Relaxed structures from a DFT study of these cases:
- a 2-atom Ru cluster on graphene
- a single Ru adatom on graphene
- a 3-atom Ru cluster on graphene
- a 4-atom Ru cluster on graphene
- a 5-atom Ru cluster on graphene
- a 6-atom Ru cluster on graphene

They can include metastable forms and reference structures, such as a clean host or a free molecule. Learned potentials proposed many of the starting structures, and made any amorphous part.

A slab (C50Ru5, net moment 2 μB), relaxed in rev-vdW-DF2:
55
Lattice="12.3195 0 0 6.1598 10.669 0 0 0 18.5679" pbc="T T F"
C 14.773 4.274 1.656
C 13.564 4.972 1.652
C 1.218 2.104 1.94
C 12.304 2.816 1.948
C 12.338 4.255 1.93
C 3.714 6.428 1.94
C 13.571 6.393 1.928
C 14.801 7.141 1.943
C 7.388 0.007 1.993
C 9.85 0.003 1.966
C 1.23 0.693 1.982
C 6.156 0.714 2.038
C 8.62 0.713 1.978
C 11.082 0.704 1.965
C 8.616 2.134 1.994
C 11.067 2.118 1.96
C 7.388 2.847 2.039
C 9.843 2.836 1.98
C 2.449 2.858 1.959
C 9.848 4.257 2.048
C 3.677 4.986 1.961
C 6.17 6.406 2.025
C 4.942 7.124 1.983
C 4.932 8.543 1.981
C 7.393 8.534 2.047
C 12.325 8.547 2.043
C 14.786 8.56 1.956
C 6.162 9.245 2.004
C 13.553 9.262 1.976
C 16.019 9.255 1.964
C 6.155 10.662 1.982
C 8.625 10.657 2.023
C 3.694 0.706 2.059
C 3.699 2.125 2.061
C 6.158 2.135 2.053
C 4.931 2.843 2.065
C 4.937 4.269 2.061
C 7.394 4.268 2.066
C 6.163 4.983 2.06
C 8.623 4.976 2.085
C 11.08 4.96 2.085
C 8.624 6.4 2.124
C 7.394 7.113 2.066
C 12.333 7.13 2.08
C 9.857 8.535 2.122
C 8.624 9.244 2.065
C 11.089 9.248 2.083
C 11.088 10.667 2.064
C 11.094 6.398 2.205
C 9.843 7.12 2.177
Ru 12.622 4.024 4.033
Ru 13.892 6.244 4.036
Ru 2.322 3.002 4.089
Ru 3.478 5.027 4.092
Ru 11.502 6.149 4.33

A slab (C50Ru5, net moment 0.5 μB), relaxed in PBEsol:
55
Lattice="12.294 0 0 6.147 10.6469 0 0 0 18.5294" pbc="T T F"
C 8.613 0.708 1.778
C 8.613 2.131 1.779
C 11.087 0.707 1.915
C 11.088 2.133 1.919
C 9.849 2.849 1.878
C 15.996 10.636 1.88
C 1.235 0.709 2.008
C 1.236 2.13 2.008
C 2.46 2.841 2.035
C 7.374 2.845 2.035
C 12.311 2.847 1.978
C 4.908 4.267 2.044
C 7.372 4.278 2.044
C 9.838 4.277 1.953
C 12.298 4.262 1.988
C 14.751 4.26 2.027
C 3.685 4.97 2.03
C 8.608 4.978 1.998
C 11.063 4.971 1.983
C 13.523 4.969 2.015
C 6.145 6.393 2.032
C 8.604 6.394 2.014
C 11.062 6.39 2.015
C 13.521 6.388 2.023
C 15.981 6.389 2.018
C 4.915 7.096 2.015
C 7.375 7.099 2.023
C 9.833 7.098 2.018
C 12.291 7.093 2.032
C 14.752 7.092 2.014
C 4.916 8.515 1.983
C 7.376 8.518 2.014
C 9.832 8.516 2.03
C 14.755 8.508 1.998
C 6.151 9.225 1.988
C 8.604 9.226 2.027
C 11.055 9.22 2.044
C 13.519 9.208 2.044
C 15.984 9.208 1.954
C 6.163 10.64 1.977
C 8.606 10.645 2.035
C 13.521 10.641 2.035
C 3.683 0.709 2.061
C 6.129 0.701 2.082
C 3.683 2.13 2.061
C 6.129 2.138 2.082
C 4.905 2.848 2.071
C 6.141 4.976 2.053
C 12.288 8.51 2.053
C 11.052 10.638 2.071
Ru 9.487 1.419 3.615
Ru 7.358 0.283 4.224
Ru 7.358 2.556 4.224
Ru 8.951 0.309 5.861
Ru 8.951 2.53 5.862

A slab (C50Ru5, net moment 0.5 μB), relaxed in rev-vdW-DF2:
55
Lattice="12.3195 0 0 6.1598 10.669 0 0 0 18.5679" pbc="T T F"
C 8.63 0.709 1.805
C 8.63 2.136 1.806
C 11.109 0.709 1.916
C 11.11 2.137 1.919
C 9.869 2.854 1.89
C 16.028 10.659 1.891
C 1.238 0.711 2.006
C 1.238 2.134 2.006
C 2.465 2.847 2.034
C 7.388 2.851 2.045
C 12.335 2.852 1.977
C 4.919 4.274 2.044
C 7.387 4.285 2.045
C 9.858 4.285 1.961
C 12.323 4.271 1.993
C 14.782 4.269 2.031
C 3.693 4.98 2.035
C 8.626 4.987 2.004
C 11.086 4.981 1.991
C 13.551 4.979 2.021
C 6.158 6.406 2.038
C 8.622 6.406 2.022
C 11.085 6.403 2.023
C 13.549 6.401 2.031
C 16.014 6.402 2.026
C 4.925 7.111 2.023
C 7.39 7.114 2.031
C 9.854 7.112 2.026
C 12.317 7.108 2.038
C 14.782 7.107 2.022
C 4.926 8.533 1.991
C 7.391 8.535 2.021
C 9.853 8.534 2.035
C 14.785 8.527 2.004
C 6.163 9.244 1.993
C 8.622 9.246 2.031
C 11.079 9.24 2.044
C 13.547 9.229 2.045
C 16.017 9.229 1.962
C 6.175 10.663 1.976
C 8.624 10.668 2.034
C 13.548 10.663 2.045
C 3.691 0.711 2.055
C 6.142 0.704 2.069
C 3.691 2.134 2.055
C 6.142 2.141 2.07
C 4.916 2.853 2.063
C 6.154 4.986 2.054
C 12.314 8.528 2.053
C 11.076 10.662 2.063
Ru 9.501 1.423 3.676
Ru 7.366 0.276 4.301
Ru 7.366 2.569 4.301
Ru 8.975 0.302 5.936
Ru 8.975 2.543 5.936

A slab (C50Ru6, net moment 4 μB), relaxed in r2SCAN+rVV10:
56
Lattice="12.2745 0 0 6.1372 10.63 0 0 0 18.5" pbc="T T F"
C 3.687 0.688 1.578
C 13.5 2.142 1.63
C 2.439 2.848 1.578
C 8.605 10.62 1.629
C 1.224 0.707 1.679
C 3.675 2.121 1.656
C 18.404 10.625 1.892
C 9.821 0 2.013
C 6.153 0.708 2.002
C 8.596 0.71 2.044
C 11.043 0.71 1.972
C 6.143 2.122 2.013
C 11.033 2.124 2.031
C 4.906 2.832 1.959
C 12.291 2.836 2.033
C 14.719 4.241 1.955
C 4.909 4.259 2.014
C 3.69 4.975 2.002
C 15.958 6.386 2.029
C 4.912 7.089 2.045
C 14.732 7.098 2.031
C 4.911 8.505 2.013
C 7.356 8.493 2.03
C 14.736 8.508 2.02
C 6.136 9.208 1.972
C 8.601 9.226 2.032
C 13.513 9.21 2.03
C 15.963 9.216 2.004
C 11.032 10.627 1.955
C 13.51 10.627 2.029
C 8.59 2.123 2.078
C 7.363 2.834 2.076
C 9.818 2.832 2.093
C 7.359 4.249 2.097
C 9.812 4.255 2.133
C 12.267 4.269 2.117
C 6.136 4.96 2.077
C 8.587 4.958 2.129
C 13.495 4.982 2.071
C 6.134 6.378 2.078
C 8.591 6.37 2.133
C 13.504 6.395 2.084
C 7.361 7.086 2.092
C 12.278 7.089 2.128
C 9.829 8.489 2.117
C 12.29 8.498 2.084
C 11.061 9.196 2.07
C 11.033 4.967 2.156
C 11.046 6.377 2.165
C 9.818 7.072 2.156
Ru 1.586 0.916 3.765
Ru 3.589 2.071 3.777
Ru 14.626 4.09 4.094
Ru 10.854 10.619 4.094
Ru 12.679 2.952 4.174
Ru 8.895 9.504 4.173

A slab (C50Ru6, net moment 8 μB), relaxed in r2SCAN+rVV10:
56
Lattice="12.2745 0 0 6.1372 10.63 0 0 0 18.5" pbc="T T F"
C 8.592 0.707 1.786
C 15.962 10.625 1.844
C 8.594 2.13 1.865
C 13.498 10.625 1.851
C 1.229 0.708 2.034
C 3.679 0.708 2.034
C 6.124 0.711 1.977
C 11.059 0.713 1.974
C 1.231 2.126 2.039
C 3.68 2.125 2.042
C 6.127 2.134 1.995
C 11.06 2.136 1.987
C 2.455 2.834 2.048
C 4.905 2.837 2.032
C 7.354 2.846 1.978
C 9.831 2.847 1.974
C 12.28 2.838 2.026
C 2.455 4.252 2.047
C 4.91 4.254 2.042
C 7.362 4.265 2.012
C 9.824 4.266 2.006
C 12.276 4.255 2.035
C 3.682 4.96 2.045
C 6.136 4.964 2.037
C 8.592 4.974 2
C 11.048 4.964 2.03
C 13.502 4.959 2.042
C 3.684 6.374 2.032
C 6.141 6.381 2.036
C 8.592 6.38 2.012
C 11.043 6.382 2.029
C 13.5 6.375 2.029
C 4.911 7.084 2.031
C 7.362 7.087 2.021
C 9.821 7.087 2.016
C 12.273 7.084 2.025
C 14.729 7.078 2.013
C 4.917 8.495 2.003
C 7.365 8.505 2.017
C 9.819 8.505 2.011
C 12.266 8.494 1.997
C 14.729 8.487 1.966
C 6.145 9.209 2.004
C 8.591 9.215 2.021
C 11.037 9.207 1.997
C 13.498 9.196 1.954
C 15.958 9.198 1.955
C 6.15 10.628 2.007
C 8.592 10.626 2.035
C 11.035 10.627 2.006
Ru 8.594 2.144 4.029
Ru 13.485 10.617 4.034
Ru 15.982 10.62 4.032
Ru 7.353 1.448 6.025
Ru 9.839 1.46 6.011
Ru 14.725 9.901 6.001

A slab (C50Ru6, net moment 1.9 μB), relaxed in r2SCAN+rVV10:
56
Lattice="12.2745 0 0 6.1372 10.63 0 0 0 18.5" pbc="T T F"
C 6.116 9.222 1.608
C 8.613 9.223 1.608
C 8.614 10.621 1.606
C 18.391 10.62 1.606
C 1.227 0.693 1.744
C 7.365 8.52 1.746
C 4.939 0 2.022
C 9.791 -0.001 2.022
C 3.683 0.692 1.969
C 11.047 0.692 1.972
C 1.228 2.121 1.993
C 3.691 2.137 2.041
C 11.038 2.138 2.03
C 2.459 2.834 2.046
C 12.27 2.834 2.038
C 6.133 6.379 2.044
C 8.597 6.378 2.036
C 4.901 7.076 2.042
C 7.365 7.09 1.99
C 9.828 7.075 2.031
C 9.82 8.521 1.974
C 17.183 8.521 1.971
C 11.075 9.213 2.024
C 15.928 9.213 2.023
C 7.365 0.002 2.071
C 6.152 0.72 2.057
C 8.578 0.72 2.057
C 6.146 2.136 2.056
C 8.585 2.135 2.053
C 4.915 2.84 2.07
C 7.365 2.844 2.064
C 9.816 2.84 2.06
C 2.454 4.247 2.086
C 12.275 4.247 2.078
C 4.91 4.256 2.091
C 7.365 4.262 2.076
C 9.82 4.256 2.079
C 3.682 4.957 2.093
C 6.139 4.965 2.083
C 8.592 4.965 2.075
C 11.046 4.956 2.08
C 13.502 4.951 2.079
C 11.05 6.373 2.062
C 13.501 6.369 2.068
C 15.952 6.373 2.073
C 12.282 7.078 2.056
C 14.721 7.077 2.059
C 12.289 8.493 2.059
C 14.714 8.493 2.059
C 13.502 9.21 2.072
Ru 1.225 0.449 3.862
Ru 7.369 8.775 3.864
Ru 3.586 0.416 4.106
Ru 11.141 0.41 4.111
Ru 9.728 8.812 4.114
Ru 17.282 8.805 4.107

A slab (C50Ru6, net moment 6 μB), relaxed in r2SCAN+rVV10:
56
Lattice="12.2745 0 0 6.1372 10.63 0 0 0 18.5" pbc="T T F"
C 11.051 6.377 1.826
C 13.508 6.385 1.789
C 12.278 7.088 1.773
C 14.732 7.087 1.811
C 12.283 8.502 1.795
C 14.727 8.504 1.812
C 13.503 9.213 1.83
C 7.364 0.001 1.936
C 12.273 4.278 1.912
C 11.044 4.97 1.894
C 13.505 4.975 1.863
C 3.685 6.376 1.907
C 4.906 7.077 1.939
C 9.829 7.081 1.886
C 9.845 8.486 1.902
C 17.172 8.492 1.886
C 6.106 9.188 1.942
C 11.06 9.206 1.861
C 15.946 9.209 1.859
C 15.935 10.62 1.949
C 6.146 0.709 2.034
C 8.581 0.708 1.983
C 9.816 4.26 2.001
C 14.732 4.274 1.995
C 3.687 4.968 2.013
C 8.592 4.963 2.032
C 6.131 6.371 2.039
C 8.597 6.372 2.002
C 11.073 10.621 2.007
C 18.387 10.605 2.01
C 1.211 0.691 2.139
C 11.015 0.7 2.053
C 6.142 2.13 2.138
C 8.582 2.129 2.062
C 11.031 2.134 2.137
C 13.498 2.147 2.129
C 7.361 2.84 2.099
C 9.795 2.852 2.071
C 12.27 2.87 2.058
C 4.915 4.257 2.124
C 7.366 4.255 2.098
C 6.139 4.96 2.089
C 7.365 7.063 2.068
C 7.354 8.493 2.09
C 8.615 9.184 2.078
C 8.618 10.62 2.127
C 3.715 0.692 2.181
C 2.454 2.868 2.169
C 4.932 2.851 2.233
C 3.692 2.14 2.37
Ru 0.544 0.187 4.061
Ru 13.371 2.65 4.16
Ru 7.666 8.629 4.193
Ru 9.187 10.504 4.165
Ru 11.103 1.84 4.261
Ru 3.352 2.129 4.526

A slab (C50Ru6, net moment 7.2 μB), relaxed in r2SCAN+rVV10:
56
Lattice="12.2745 0 0 6.1372 10.63 0 0 0 18.5" pbc="T T F"
C 8.587 6.364 1.749
C 7.356 7.075 1.744
C 9.833 7.089 1.844
C 7.36 8.517 1.833
C 8.593 4.947 1.911
C 6.125 6.372 1.909
C 9.836 8.51 1.898
C 8.589 9.23 1.893
C 2.456 0.015 1.992
C 4.913 0.006 2.031
C 12.27 0.009 2.026
C 1.224 0.721 2.021
C 3.686 0.714 2.03
C 8.593 2.123 2.042
C 11.048 2.128 2.049
C 13.501 2.131 2.048
C 7.364 2.825 2.037
C 9.821 2.833 2.026
C 12.272 2.836 2.049
C 4.902 4.247 2.037
C 7.359 4.237 1.979
C 9.828 4.243 1.969
C 12.275 4.251 2.038
C 6.128 4.948 1.979
C 3.679 4.96 2.041
C 11.049 4.952 1.989
C 11.056 6.373 1.978
C 15.955 6.379 2.024
C 4.897 7.09 1.967
C 12.284 7.087 2.028
C 14.73 7.088 2.049
C 12.286 8.507 2.024
C 14.731 8.503 2.049
C 17.175 8.501 1.986
C 6.129 9.218 1.974
C 11.06 9.221 1.996
C 15.956 9.213 2.036
C 7.366 0.001 2.058
C 9.819 0 2.051
C 6.139 0.709 2.059
C 8.593 0.708 2.059
C 11.044 0.711 2.051
C 3.682 2.127 2.058
C 6.135 2.124 2.059
C 2.455 2.837 2.057
C 4.909 2.832 2.06
C 14.729 4.253 2.058
C 13.502 4.961 2.052
C 13.505 6.377 2.052
C 13.506 9.215 2.05
Ru 7.716 6.314 3.807
Ru 7.716 8.753 4.044
Ru 9.818 7.545 4.059
Ru 9.014 6.111 5.927
Ru 6.859 7.347 5.908
Ru 8.987 8.56 6.178

A slab (C50Ru6, net moment 2 μB), relaxed in PBEsol:
56
Lattice="12.294 0 0 6.147 10.6469 0 0 0 18.5294" pbc="T T F"
C 14.751 8.517 1.749
C 15.971 9.221 1.746
C 11.028 0.696 1.849
C 13.527 4.984 1.849
C 13.527 6.396 1.777
C 12.296 7.099 1.777
C 14.756 7.097 1.782
C 12.303 8.517 1.777
C 17.197 8.503 1.811
C 6.116 9.203 1.844
C 11.08 9.222 1.847
C 13.524 9.231 1.783
C 15.962 10.642 1.814
C 18.408 10.628 1.793
C 7.375 0.004 1.912
C 12.294 4.288 1.914
C 3.691 6.385 1.911
C 11.067 6.389 1.888
C 9.861 8.503 1.909
C 1.201 0.694 1.982
C 6.157 0.711 2.042
C 8.595 0.714 1.955
C 13.524 2.148 2.025
C 12.292 2.875 2.024
C 14.758 4.284 1.986
C 3.694 4.977 2.042
C 11.062 4.979 1.97
C 4.916 7.087 1.953
C 9.843 7.091 1.968
C 8.636 9.208 2.018
C 8.622 10.638 2.02
C 11.089 10.638 1.984
C 3.717 0.69 2.133
C 8.598 2.125 2.139
C 11.06 2.116 2.132
C 2.456 2.874 2.135
C 9.839 4.267 2.145
C 6.139 6.384 2.137
C 8.615 6.388 2.143
C 7.363 8.52 2.126
C 6.151 2.13 2.205
C 7.376 2.841 2.214
C 9.822 2.846 2.2
C 4.92 4.263 2.205
C 6.148 4.968 2.214
C 8.611 4.972 2.199
C 7.375 7.083 2.197
C 4.935 2.849 2.303
C 7.379 4.261 2.253
C 3.688 2.129 2.377
Ru 0.393 0.223 3.868
Ru 13.481 2.608 4.06
Ru 9.004 10.367 4.053
Ru 11.212 2.025 4.225
Ru 7.361 8.691 4.219
Ru 3.347 1.931 4.469

A slab (C50Ru6, net moment 2 μB), relaxed in rev-vdW-DF2:
56
Lattice="12.3195 0 0 6.1598 10.669 0 0 0 18.5679" pbc="T T F"
C 13.554 4.993 1.847
C 13.555 6.409 1.778
C 12.321 7.114 1.78
C 14.787 7.112 1.786
C 12.327 8.535 1.779
C 14.783 8.535 1.757
C 17.236 8.523 1.828
C 11.101 9.242 1.847
C 13.553 9.25 1.787
C 16.007 9.242 1.762
C 15.999 10.666 1.83
C 7.392 0.005 1.91
C 11.054 0.699 1.88
C 12.318 4.293 1.917
C 3.699 6.399 1.908
C 11.088 6.402 1.888
C 9.877 8.522 1.917
C 6.132 9.223 1.877
C 18.447 10.65 1.858
C 6.169 0.713 2.032
C 8.614 0.715 1.956
C 12.318 2.879 2.043
C 14.788 4.291 1.979
C 3.702 4.986 2.03
C 11.085 4.988 1.968
C 4.926 7.102 1.953
C 9.862 7.106 1.967
C 8.652 9.228 2.043
C 11.11 10.662 1.98
C 1.204 0.695 2.051
C 3.724 0.693 2.135
C 8.616 2.13 2.127
C 13.551 2.153 2.063
C 2.462 2.879 2.135
C 9.858 4.274 2.131
C 6.153 6.397 2.124
C 8.63 6.4 2.13
C 8.64 10.659 2.063
C 6.164 2.134 2.187
C 11.083 2.122 2.164
C 7.391 2.846 2.193
C 9.841 2.853 2.188
C 4.93 4.271 2.184
C 7.394 4.269 2.229
C 6.161 4.978 2.191
C 8.627 4.981 2.178
C 7.39 7.096 2.186
C 7.379 8.537 2.163
C 4.946 2.856 2.284
C 3.698 2.135 2.37
Ru 0.414 0.239 3.979
Ru 13.536 2.647 4.122
Ru 9.059 10.402 4.123
Ru 11.252 2.034 4.309
Ru 7.385 8.726 4.306
Ru 3.398 1.964 4.5

A slab (C50Ru6, net moment 6.8 μB), relaxed in PBEsol:
56
Lattice="12.294 0 0 6.147 10.6469 0 0 0 18.5294" pbc="T T F"
C 8.601 6.373 1.692
C 7.366 7.087 1.69
C 9.845 7.102 1.84
C 7.375 8.529 1.837
C 8.609 4.952 1.875
C 6.131 6.382 1.871
C 9.852 8.526 1.93
C 8.605 9.247 1.928
C 2.46 0.018 2.017
C 4.922 0.004 2.05
C 1.226 0.725 2.034
C 3.69 0.715 2.049
C 8.607 2.125 2.033
C 11.068 2.13 2.049
C 7.377 2.825 2.033
C 9.839 2.836 2.013
C 7.37 4.242 1.964
C 9.849 4.246 1.953
C 4.905 4.251 2.033
C 12.294 4.259 2.046
C 3.684 4.967 2.033
C 6.135 4.955 1.964
C 11.065 4.958 2.002
C 11.067 6.387 2.022
C 15.978 6.389 2.013
C 4.899 7.103 1.951
C 14.752 7.101 2.05
C 12.308 8.522 2.037
C 17.203 8.512 2.001
C 6.145 9.229 2.021
C 11.08 9.237 2.019
C 15.982 9.227 2.046
C 7.379 0.002 2.062
C 9.837 -0.001 2.06
C 12.293 0.01 2.054
C 6.15 0.71 2.067
C 8.61 0.708 2.058
C 11.066 0.71 2.063
C 3.686 2.131 2.067
C 6.146 2.127 2.064
C 13.523 2.135 2.052
C 2.459 2.843 2.061
C 4.916 2.836 2.064
C 12.291 2.841 2.05
C 14.749 4.261 2.058
C 13.522 4.97 2.06
C 13.523 6.389 2.064
C 12.303 7.102 2.055
C 14.756 8.517 2.051
C 13.528 9.23 2.054
Ru 7.643 6.147 3.651
Ru 9.769 7.386 4.005
Ru 7.648 8.609 4
Ru 8.937 5.878 5.739
Ru 6.757 7.136 5.737
Ru 8.842 8.238 6.148

A slab (C50Ru6, net moment 7.1 μB), relaxed in rev-vdW-DF2:
56
Lattice="12.3195 0 0 6.1598 10.669 0 0 0 18.5679" pbc="T T F"
C 8.618 6.388 1.764
C 7.382 7.101 1.767
C 8.624 4.964 1.91
C 6.146 6.394 1.916
C 9.867 7.116 1.873
C 7.388 8.546 1.881
C 9.872 8.542 1.939
C 8.622 9.264 1.941
C 2.464 0.016 2.013
C 4.931 0.005 2.039
C 12.316 0.01 2.043
C 1.229 0.725 2.03
C 3.698 0.717 2.038
C 8.624 2.13 2.037
C 13.551 2.139 2.048
C 7.39 2.833 2.028
C 9.857 2.843 2.024
C 4.919 4.261 2.027
C 7.384 4.25 1.971
C 9.866 4.258 1.973
C 12.32 4.268 2.042
C 3.692 4.978 2.035
C 6.149 4.964 1.972
C 11.089 4.97 2
C 11.095 6.399 2.004
C 16.013 6.402 2.024
C 4.914 7.116 1.976
C 12.33 7.115 2.038
C 14.784 7.115 2.05
C 12.333 8.539 2.027
C 17.239 8.532 2.006
C 13.556 9.249 2.048
C 16.015 9.247 2.045
C 6.153 9.252 2.012
C 11.102 9.255 2.012
C 7.394 0.001 2.056
C 9.856 0.001 2.057
C 6.161 0.711 2.056
C 8.626 0.711 2.057
C 11.086 0.713 2.058
C 3.694 2.135 2.056
C 6.157 2.131 2.052
C 11.089 2.136 2.051
C 2.464 2.848 2.055
C 4.926 2.842 2.051
C 12.317 2.847 2.051
C 14.782 4.27 2.055
C 13.551 4.98 2.054
C 13.554 6.401 2.054
C 14.787 8.534 2.051
Ru 7.723 6.249 3.805
Ru 9.852 7.495 4.09
Ru 7.727 8.712 4.096
Ru 9.047 6.008 5.891
Ru 6.871 7.269 5.91
Ru 8.985 8.429 6.237
